Relaxed crystal structures

NaHf4N5 (R-3m), relaxed in r2SCAN:
{"group": "R-3m", "cell": {"a": 3.225, "c": 40.568}, "sites": [["Na", "3a", 0, 0, 0], ["Hf", "6c", 0, 0, 0.4009], ["Hf", "6c", 0, 0, 0.1975], ["N", "6c", 0, 0, 0.2899], ["N", "6c", 0, 0, 0.1026], ["N", "3b", 0, 0, 0.5]]}

RbHf4N5 (R-3m), relaxed in r2SCAN:
{"group": "R-3m", "cell": {"a": 3.244, "c": 43.68}, "sites": [["Rb", "3a", 0, 0, 0], ["Hf", "6c", 0, 0, 0.4082], ["Hf", "6c", 0, 0, 0.1952], ["N", "6c", 0, 0, 0.2807], ["N", "6c", 0, 0, 0.1074], ["N", "3b", 0, 0, 0.5]]}

CsHf4Zr2N7 (R-3m), relaxed in r2SCAN:
{"group": "R-3m", "cell": {"a": 3.26, "c": 60.625}, "sites": [["Cs", "3a", 0, 0, 0], ["Hf", "6c", 0, 0, 0.2764], ["Hf", "6c", 0, 0, 0.4359], ["Zr", "6c", 0, 0, 0.1448], ["N", "6c", 0, 0, 0.3746], ["N", "6c", 0, 0, 0.0807], ["N", "6c", 0, 0, 0.211], ["N", "3b", 0, 0, 0.5]]}

RbHf2TaN4 (P-6m2), relaxed in r2SCAN:
{"group": "P-6m2", "cell": {"a": 3.18, "c": 12.067}, "sites": [["Rb", "1a", 0, 0, 0], ["Hf", "2i", "2/3", "1/3", 0.2728], ["Ta", "1d", "1/3", "2/3", 0.5], ["N", "2h", "1/3", "2/3", 0.1894], ["N", "2g", 0, 0, 0.3905]]}

RbHf4N5 (P63/mmc), relaxed in r2SCAN:
{"group": "P6_3/mmc", "cell": {"a": 3.244, "c": 29.101}, "sites": [["Rb", "2d", "2/3", "1/3", 0.25], ["Hf", "4f", "1/3", "2/3", 0.043], ["Hf", "4e", 0, 0, 0.1377], ["N", "2a", 0, 0, 0], ["N", "4f", "2/3", "1/3", 0.0889], ["N", "4f", "1/3", "2/3", 0.1711]]}

RbScHf3N5 (R3m), relaxed in r2SCAN:
{"group": "R3m", "cell": {"a": 3.236, "c": 43.726}, "sites": [["Rb", "3a", 0, 0, 0], ["Sc", "3a", 0, 0, 0.1974], ["Hf", "3a", 0, 0, 0.4087], ["Hf", "3a", 0, 0, 0.5923], ["Hf", "3a", 0, 0, 0.805], ["N", "3a", 0, 0, 0.1084], ["N", "3a", 0, 0, 0.2814], ["N", "3a", 0, 0, 0.5], ["N", "3a", 0, 0, 0.7199], ["N", "3a", 0, 0, 0.8931]]}

CsRbSc2Hf6N10 (Pm), relaxed in r2SCAN:
{"group": "Pm", "cell": {"a": 5.62, "b": 3.249, "c": 14.878, "beta": 97.31}, "sites": [["Rb", "1a", 0.0002, 0, -0.0008], ["Cs", "1b", 0.5005, 0.5, 0.0002], ["N", "1a", 0.7213, 0, 0.1653], ["N", "1b", 0.22, 0.5, 0.1643], ["Hf", "1a", 0.4093, 0, 0.2299], ["Hf", "1b", 0.91, 0.5, 0.2296], ["N", "1a", 0.1086, 0, 0.3278], ["N", "1b", 0.6082, 0.5, 0.3277], ["Hf", "1a", 0.8052, 0, 0.4161], ["Hf", "1b", 0.3053, 0.5, 0.4162], ["N", "1a", 0.5002, 0, 0.5], ["N", "1b", 0.0003, 0.5, 0.5], ["Sc", "1a", 0.1969, 0, 0.5912], ["Sc", "1b", 0.6968, 0.5, 0.5912], ["N", "1a", 0.8927, 0, 0.677], ["N", "1b", 0.3936, 0.5, 0.6771], ["Hf", "1a", 0.5924, 0, 0.773], ["Hf", "1b", 0.0917, 0.5, 0.7733], ["N", "1a", 0.2803, 0, 0.8387], ["N", "1b", 0.7816, 0.5, 0.8398]]}

RbHf3NbN5 (R3m), relaxed in r2SCAN:
{"group": "R3m", "cell": {"a": 3.216, "c": 43.404}, "sites": [["Rb", "3a", 0, 0, 0], ["Hf", "3a", 0, 0, 0.193], ["Nb", "3a", 0, 0, 0.4076], ["Hf", "3a", 0, 0, 0.5901], ["Hf", "3a", 0, 0, 0.7996], ["N", "3a", 0, 0, 0.104], ["N", "3a", 0, 0, 0.279], ["N", "3a", 0, 0, 0.4971], ["N", "3a", 0, 0, 0.717], ["N", "3a", 0, 0, 0.8898]]}

RbHf3ZrN5 (R3m), relaxed in r2SCAN:
{"group": "R3m", "cell": {"a": 3.255, "c": 43.713}, "sites": [["Rb", "3a", 0, 0, 0], ["Hf", "3a", 0, 0, 0.1954], ["Zr", "3a", 0, 0, 0.4083], ["Hf", "3a", 0, 0, 0.5918], ["Hf", "3a", 0, 0, 0.8049], ["N", "3a", 0, 0, 0.1081], ["N", "3a", 0, 0, 0.2805], ["N", "3a", 0, 0, 0.5003], ["N", "3a", 0, 0, 0.719], ["N", "3a", 0, 0, 0.8926]]}

RbHf4N5 (R3m), relaxed in r2SCAN:
{"group": "R3m", "cell": {"a": 3.233, "c": 43.95}, "sites": [["Rb", "3a", 0, 0, 0], ["Hf", "3a", 0, 0, 0.4071], ["Hf", "3a", 0, 0, 0.8036], ["Hf", "3a", 0, 0, 0.5278], ["Hf", "3a", 0, 0, 0.2582], ["N", "3a", 0, 0, 0.7178], ["N", "3a", 0, 0, 0.1056], ["N", "3a", 0, 0, 0.1686], ["N", "3a", 0, 0, 0.892], ["N", "3a", 0, 0, 0.6133]]}

RbHf4N5 (P-6m2), relaxed in r2SCAN:
{"group": "P-6m2", "cell": {"a": 3.239, "c": 14.72}, "sites": [["Rb", "1a", 0, 0, 0], ["Hf", "2i", "2/3", "1/3", 0.2221], ["Hf", "2h", "1/3", "2/3", 0.4063], ["N", "2h", "1/3", "2/3", 0.1558], ["N", "2g", 0, 0, 0.3203], ["N", "1f", "2/3", "1/3", 0.5]]}
